Relaxed structures: Ho on InAs(110)

The contact is strained to fit the semiconductor's face, in one or more orientations, and the learned potential PET-MAD chose the terminations. DFT then relaxed each cell, with the semiconductor's middle held.

A periodic cell with two interfaces (As43Ho34In37), relaxed in r2SCAN:
114
Lattice="4.319 6.1079 0 -8.6379 6.1079 0 -2.2538 -2.9409 40.9423" pbc="T T T"
As -2.159 1.527 1.08
In -8.638 6.108 1.08
In -4.319 6.108 1.08
In 0 6.108 1.08
As -6.478 7.635 1.08
As -2.16 7.635 1.08
In -2.16 3.054 3.239
As -4.319 4.581 3.239
As 0 4.581 3.239
In -6.478 9.162 3.239
In -2.159 9.162 3.239
As -4.319 10.689 3.239
As -2.159 1.527 5.399
In -8.638 6.108 5.399
In -4.319 6.108 5.399
In 0 6.108 5.399
As -6.478 7.635 5.399
As -2.16 7.635 5.399
In -2.158 3.281 7.374
In -2.012 9.195 7.478
As -4.351 10.531 7.544
As 0.065 4.667 7.584
As -4.326 4.842 7.713
In -6.597 8.973 7.73
In -8.413 5.979 9.678
In -2.783 2.129 9.807
As -1.271 7.811 9.916
Ho -0.489 5.089 10.31
In -6.143 7.751 10.286
Ho -5.464 4.476 10.414
As 2.21 5.98 11.072
As 0.29 2.872 11.739
As -3.068 4.356 11.856
Ho -3.233 7.393 11.933
As -7.31 4.06 12.594
Ho -3.515 1.557 12.899
Ho -8.031 6.696 13.138
Ho 2.423 4.024 13.155
As -5.413 7.542 13.924
Ho -1.235 3.613 14.156
Ho -4.763 4.889 14.179
In -1.483 6.617 14.507
As -1.665 0.815 14.947
Ho -3.254 8.956 15.159
Ho 0.854 5.014 16.139
Ho -3.985 2.291 16.57
Ho -6.147 7.881 16.617
As -5.873 4.665 16.829
Ho -8.799 5.507 17.043
Ho -2.7 5.529 17.074
Ho -0.808 2.803 18.274
Ho -2.859 8.777 18.665
Ho -2.925 -0.004 19.021
Ho -5.236 5.896 19.434
Ho -6.12 9.335 19.691
Ho -3.878 2.809 20.209
Ho -1.549 5.801 20.233
Ho -8.604 6.248 20.435
Ho -3.742 7.832 21.868
As -3.551 5.015 22.17
Ho 1.618 5.346 22.326
In -6.882 7.969 22.414
Ho -1.426 3 22.654
Ho -6.272 4.732 22.751
In -4.713 1.517 22.857
In -0.313 0.423 24.036
As -6.856 2.441 24.302
As -0.267 5.06 24.393
Ho -5.131 9.539 24.522
Ho -3.015 5.785 25.092
In -6.193 6.686 25.215
Ho -2.695 0.34 26.121
Ho -0.195 3.127 26.402
As -3.112 3.162 26.661
Ho -6.428 3.836 26.73
As -9.479 4.04 27.144
In -8.373 6.451 27.46
As -2.594 7.238 27.546
Ho -5.359 7.377 28.123
As 0.306 5.204 28.582
Ho -2.5 4.833 28.914
Ho -4.64 1.931 29.026
As -5.276 4.72 29.246
In -1.722 -1.775 29.669
In -0.218 0.292 30.939
As -2.387 1.989 30.984
As -6.576 7.972 30.981
As -6.622 1.512 31.124
In -4.607 6.201 31.392
In -4.342 0.148 31.555
In -6.656 3.088 33.32
In -2.312 3.149 33.348
As -8.673 4.846 33.277
In -6.402 9.274 33.362
As -4.497 4.634 33.466
As -0.035 4.553 33.478
In -4.413 0.113 35.544
In -0.094 0.113 35.544
As -6.573 1.64 35.544
As -2.254 1.64 35.544
In -4.413 6.221 35.544
As -6.573 7.748 35.544
In -6.573 3.167 37.703
In -2.254 3.167 37.703
In 2.065 3.167 37.703
As -8.732 4.694 37.703
As -4.413 4.694 37.703
As -0.094 4.694 37.703
In -4.413 0.113 39.863
In -0.094 0.113 39.863
As -6.573 1.64 39.863
As -2.254 1.64 39.863
In -4.413 6.221 39.863
As -6.573 7.748 39.863
